Relaxed structures from a DFT study of the aqueous equilibrium [Cu(H2O)6]²⁺ + H2NSO3⁻ ⇌ [Cu(H2NSO3)(H2O)5]⁺ + H2O; ligand, in any protonation state: sulfamate

They can include metastable forms and fragments. Learned potentials proposed many of the starting structures.

A dissolved species (1 Cu, 12 H, 1 N, 8 O and 1 S atoms, charge +1, doublet), relaxed in B3LYP-D4 in a continuum of water:
23
pbc="F F F"
Cu -0.457 -0.134 -0.203
O 3.875 0.427 0.815
S 2.47 0.546 1.146
N 1.599 -0.036 -0.232
O 1.998 1.915 1.285
O 2.03 -0.352 2.21
H 1.845 0.548 -1.041
H 1.923 -0.989 -0.444
O -0.47 0.928 -1.969
O -0.419 -1.248 1.499
O -2.483 -0.294 -0.176
O -0.753 1.906 0.855
O -0.3 -2.057 -1.504
H 0.403 -1.026 1.998
H -0.793 1.834 -1.831
H -1.053 0.545 -2.646
H -1.162 -1.037 2.088
H -2.928 0.489 -0.545
H -2.799 -1.045 -0.707
H -1.27 1.822 1.671
H 0.152 2.138 1.149
H -0.641 -2.85 -1.062
H -0.765 -2.029 -2.354

A dissolved species (1 Cu, 10 H, 1 N, 7 O and 1 S atoms, charge +1, doublet), relaxed in B3LYP-D4 in a continuum of water:
20
pbc="F F F"
Cu 0.258 -0.363 0.604
O -2.14 -0.149 -1.871
S -0.857 0.311 -2.393
N 0.287 -0.578 -1.43
O -0.602 -0.071 -3.765
O -0.543 1.696 -2.078
H 0.173 -1.58 -1.633
H 1.235 -0.321 -1.734
O -1.716 -0.748 0.718
O 2.29 -0.349 0.557
O 0.121 1.854 0.624
O 0.325 -0.645 2.592
H -1.92 -1.663 0.978
H -0.574 2.191 1.212
H -0.479 -0.361 3.061
H 2.658 0.507 0.84
H -2.119 -0.612 -0.175
H 1.066 -0.199 3.037
H 2.703 -1.014 1.136
H -0.165 2.096 -0.282

A dissolved species (1 Cu, 10 H, 1 N, 7 O and 1 S atoms, charge +1, doublet), relaxed in B3LYP-D4 in a continuum of water:
20
pbc="F F F"
Cu -0.113 0.26 0.546
O 0.907 -2.427 -1.18
S 0.649 -1.327 -2.099
N 1.011 0.071 -1.123
O -0.755 -1.127 -2.426
O 1.548 -1.263 -3.231
H 0.887 0.916 -1.696
H 2.002 0.038 -0.849
O -1.726 0.765 -0.637
O 0.898 2.099 1.086
O 0.887 -1.339 1.362
O -1.201 0.397 2.216
H -1.722 0.144 -1.398
H -2.582 0.647 -0.194
H 0.972 2.762 0.38
H 0.483 2.565 1.83
H 0.433 -1.769 2.105
H 0.965 -2.018 0.656
H -1.617 -0.439 2.49
H -1.926 1.045 2.164

A dissolved species (1 Cu, 10 H, 1 N, 7 O and 1 S atoms, charge +1, doublet), relaxed in B3LYP-D4 in a continuum of water:
20
pbc="F F F"
Cu 0.128 -0.019 0.578
O -2.271 -0.5 -1.708
S -1.242 0.39 -2.23
N 0.192 -0.195 -1.432
O -0.991 0.255 -3.65
O -1.328 1.762 -1.753
H 0.338 -1.181 -1.685
H 1.006 0.329 -1.778
O -1.202 -1.572 0.627
O 2.165 -0.77 0.806
O 0.428 2.015 0.444
O -0.119 0.23 2.545
H -1.847 -1.416 -0.098
H -0.119 2.323 -0.309
H 0.496 0.872 2.94
H 2.379 -1.049 1.711
H -1.722 -1.629 1.446
H -0.036 -0.581 3.076
H 2.401 -1.527 0.245
H 1.343 2.263 0.225

A dissolved species (1 Cu, 10 H, 1 N, 7 O and 1 S atoms, charge +1, doublet), relaxed in B3LYP-D4 in a continuum of water:
20
pbc="F F F"
Cu 0.259 -0.337 0.611
O -2.128 -0.117 -1.863
S -0.837 0.315 -2.389
N 0.292 -0.586 -1.418
O -0.588 -0.086 -3.758
O -0.497 1.696 -2.089
H 0.156 -1.588 -1.61
H 1.243 -0.35 -1.729
O -1.712 -0.735 0.724
O 2.285 -0.238 0.56
O 0.069 1.879 0.637
O 0.313 -0.608 2.603
H -1.908 -1.654 0.971
H -0.663 2.193 1.192
H -0.467 -0.262 3.069
H 2.665 0.275 1.294
H -2.115 -0.59 -0.166
H 1.085 -0.22 3.05
H 2.729 -1.104 0.59
H -0.181 2.117 -0.28

A dissolved species with 12 outer waters (1 Cu, 36 H, 1 N, 20 O and 1 S atoms, charge +1, doublet), relaxed in B3LYP-D4 in a continuum of water:
59
pbc="F F F"
Cu 0.692 0.19 0.36
O 5.064 0.361 1.426
S 3.668 0.6 1.749
N 2.768 0.152 0.367
O 3.342 2.01 1.942
O 3.153 -0.277 2.801
H 3.084 0.752 -0.418
H 3.035 -0.821 0.112
O 0.711 1.194 -1.414
O 0.668 -0.971 2.035
O -1.329 0.167 0.416
O 0.625 2.277 1.526
O 0.675 -1.827 -1.023
H 1.509 -0.83 2.529
H 0.285 2.081 -1.311
H 0.19 0.671 -2.093
H -0.09 -0.704 2.624
H -1.806 0.932 -0.002
H -1.758 -0.659 0.054
H 0.146 2.255 2.393
H 1.572 2.388 1.754
H 0.115 -2.468 -0.552
H 0.165 -1.527 -1.81
O -1.675 -0.284 3.14
H -1.831 -0.048 2.201
H -2.085 -1.177 3.258
O -2.66 2.21 -0.734
H -3.37 2.596 -0.199
H -1.927 2.874 -0.744
O 3.301 -2.502 -0.674
H 2.349 -2.419 -0.914
H 3.337 -3.224 -0.029
O -3.191 0.337 -2.712
H -3.067 1.038 -2.032
H -3.72 -0.345 -2.27
O -0.597 -0.449 -3.016
H -0.357 -0.468 -3.972
H -1.56 -0.225 -2.96
O -0.636 2.123 3.942
H -1.112 1.27 3.832
H -1.328 2.785 4.088
O -0.337 3.559 -0.617
H 0.037 3.295 0.265
H -0.004 4.445 -0.821
O -0.584 -3.325 1.237
H -0.106 -4.165 1.304
H 0.02 -2.629 1.583
O 0.191 -0.533 -5.651
H -0.482 -0.88 -6.258
H 0.407 0.344 -6.005
O -2.525 -2.889 3.231
H -3.413 -3.049 2.877
H -1.91 -3.164 2.514
O 3.362 1.737 -2.044
H 3.547 2.67 -1.859
H 2.383 1.663 -2.015
O -2.554 -2.094 -0.321
H -1.965 -2.706 0.169
H -2.424 -2.316 -1.256

A dissolved species with 12 outer waters (26 H, 1 N, 15 O and 1 S atoms, charge -1, singlet), relaxed in B3LYP-D4 in a continuum of water:
43
pbc="F F F"
O 1.231 1.839 0.48
S 1.182 0.44 0.048
N 2.723 -0.148 -0.118
O 0.559 -0.437 1.047
O 0.597 0.298 -1.29
H 3.234 0.376 -0.852
H 3.226 -0.092 0.772
O 0.125 -2.292 -2.368
H 0.187 -1.382 -2.013
H -0.566 -2.732 -1.819
O -0.316 0.145 3.69
H -1.287 0.096 3.553
H 0.054 -0.118 2.823
O -2.854 3.084 -0.46
H -2.811 3.002 0.531
H -3.759 3.372 -0.651
O -1.81 -3.467 -0.747
H -2.624 -3.675 -1.23
H -2.025 -2.659 -0.219
O 4.022 1.029 -2.457
H 4.114 0.147 -2.896
H 4.93 1.345 -2.336
O -2.247 0.608 -1.474
H -1.271 0.604 -1.529
H -2.479 1.508 -1.134
O -2.653 2.826 2.231
H -2.88 1.902 2.477
H -1.69 2.896 2.443
O 0.056 2.785 2.861
H 0.482 2.544 2.012
H -0.037 1.913 3.312
O 2.722 -2.69 -1.506
H 2.751 -1.902 -0.916
H 1.789 -2.692 -1.83
O 4.073 -1.497 -3.564
H 3.614 -2.001 -2.842
H 4.956 -1.893 -3.627
O -2.153 -1.112 0.635
H -1.205 -0.959 0.836
H -2.316 -0.491 -0.123
O -3.02 0.138 2.888
H -3.788 -0.282 3.304
H -2.835 -0.377 2.06

A dissolved species (1 Cu, 12 H, 1 N, 8 O and 1 S atoms, charge +1, doublet), relaxed in B3LYP-D4 in a continuum of water:
23
pbc="F F F"
Cu 0.394 -0.006 -0.34
O -2.889 -0.545 0.86
S -2.028 -0.013 1.906
N -0.853 0.903 1.023
O -2.678 0.923 2.8
O -1.214 -1.017 2.584
H -0.232 1.372 1.695
H -1.342 1.643 0.504
O 0.948 -1.421 1.015
O -0.078 1.5 -1.665
O 2.109 1.375 0.427
O -1.294 -1.25 -1.312
O 1.658 -0.887 -1.664
H 0.24 -1.497 1.7
H 1.03 -2.3 0.61
H 0.699 1.86 -2.126
H -0.67 1.181 -2.367
H 2.514 1.962 -0.23
H 2.853 0.884 0.811
H -2.024 -1.19 -0.663
H -1.076 -2.194 -1.363
H 1.377 -0.765 -2.588
H 2.556 -0.517 -1.617

A dissolved species (1 Cu, 10 H, 1 N, 7 O and 1 S atoms, charge +1, doublet), relaxed in B3LYP-D4 in a continuum of water:
20
pbc="F F F"
Cu -0.021 -0.238 0.755
O -2.223 1.377 -2.783
S -1.155 0.591 -2.206
N -1.336 0.735 -0.481
O -1.284 -0.847 -2.421
O 0.181 1.116 -2.44
H -1.288 1.733 -0.239
H -2.281 0.417 -0.227
O 0.949 -1.245 2.205
O -0.342 -1.986 -0.179
O 1.824 0.46 -0.281
O -0.204 1.322 2.039
H 1.684 -0.748 2.605
H 1.327 -2.1 1.936
H -0.659 -1.812 -1.099
H 0.456 -2.535 -0.264
H 1.524 0.72 -1.176
H 2.476 -0.245 -0.42
H 0.134 1.152 2.936
H 0.241 2.135 1.741

A dissolved species (1 Cu, 10 H, 1 N, 7 O and 1 S atoms, charge +1, doublet), relaxed in B3LYP-D4 in a continuum of water:
20
pbc="F F F"
Cu -0.09 0.216 0.744
O 2.216 -0.209 -1.805
S 1.25 -1.303 -1.827
N 0.761 -1.411 -0.161
O 1.819 -2.591 -2.159
O 0.005 -0.992 -2.512
H 1.579 -1.683 0.401
H 0.079 -2.174 -0.074
O 1.453 1.385 0.221
O -1.53 0.692 -0.892
O -0.695 1.654 2.014
O -1.369 -1.068 1.66
H -0.413 2.557 1.789
H -1.501 -0.885 2.606
H 1.19 2.294 -0.004
H -1.542 1.631 -1.133
H -2.257 -1.043 1.263
H -1.177 0.225 -1.677
H -1.659 1.697 2.132
H 1.88 1.009 -0.588

A dissolved species (1 Cu, 10 H, 1 N, 7 O and 1 S atoms, charge +1, doublet), relaxed in B3LYP-D4 in a continuum of water:
20
pbc="F F F"
Cu -0.302 0.484 0.475
O 2.146 -3.137 -0.457
S 1.105 -2.189 -0.787
N 1.069 -1.043 0.52
O -0.244 -2.746 -0.76
O 1.389 -1.356 -1.946
H 0.928 -1.558 1.399
H 1.992 -0.595 0.584
O 0.057 1.07 -1.644
O -1.686 1.916 0.793
O -1.811 -0.815 0.254
O 1.158 1.718 1.145
H 0.524 0.304 -2.037
H -0.759 1.167 -2.16
H -1.356 2.692 1.277
H -2.472 1.613 1.28
H -2.532 -0.476 -0.304
H -1.472 -1.631 -0.191
H 0.97 2.112 2.015
H 1.297 2.47 0.544

A dissolved species with 12 outer waters (1 Cu, 36 H, 1 N, 20 O and 1 S atoms, charge +1, doublet), relaxed in B3LYP-D4 in a continuum of water:
59
pbc="F F F"
Cu -0.052 -0.056 0.096
O -3.292 -0.073 1.616
S -2.225 0.135 2.584
N -0.977 0.89 1.699
O -2.588 1.056 3.656
O -1.607 -1.095 3.073
H -0.199 1.088 2.359
H -1.326 1.803 1.35
O 0.423 -1.593 1.346
O -0.434 1.497 -1.22
O 1.703 1.478 0.716
O -2.074 -1.04 -0.67
O 1.004 -1.041 -1.283
H -0.25 -1.634 2.064
H 0.415 -2.488 0.89
H 0.422 1.772 -1.632
H -1.028 1.193 -1.96
H 2.083 1.807 -0.121
H 2.398 0.965 1.157
H -2.707 -0.961 0.069
H -1.995 -1.987 -0.917
H 0.572 -1.17 -2.165
H 1.929 -0.722 -1.448
O -4.329 1.595 -4.056
H -4.444 1.4 -5
H -4.283 2.564 -4.013
O 1.112 1.276 3.767
H 0.553 1.221 4.581
H 1.458 2.18 3.752
O 4.741 -0.276 0.74
H 5.417 -0.962 0.853
H 4.075 -0.439 1.453
O 2.114 2.11 -1.99
H 2.525 2.867 -2.432
H 2.739 1.352 -2.069
O -1.389 -3.438 -1.846
H -1.027 -2.911 -2.597
H -1.98 -4.1 -2.235
O -2.116 0.385 -2.963
H -2.402 -0.141 -2.18
H -2.914 0.814 -3.352
O 2.745 -0.657 2.592
H 2.293 0.028 3.133
H 2 -1.104 2.135
O -0.351 -1.562 -3.564
H 0.053 -1.607 -4.443
H -1.016 -0.829 -3.589
O 3.531 -0.196 -1.683
H 4.017 -0.252 -0.816
H 4.051 -0.706 -2.321
O -0.736 1.034 5.789
H -1.482 1.078 5.153
H -0.841 1.813 6.355
O 0.337 -3.97 0.196
H 1.199 -4.239 -0.155
H -0.245 -3.857 -0.596
O -1.688 3.388 0.366
H -1.284 2.856 -0.355
H -2.626 3.459 0.132
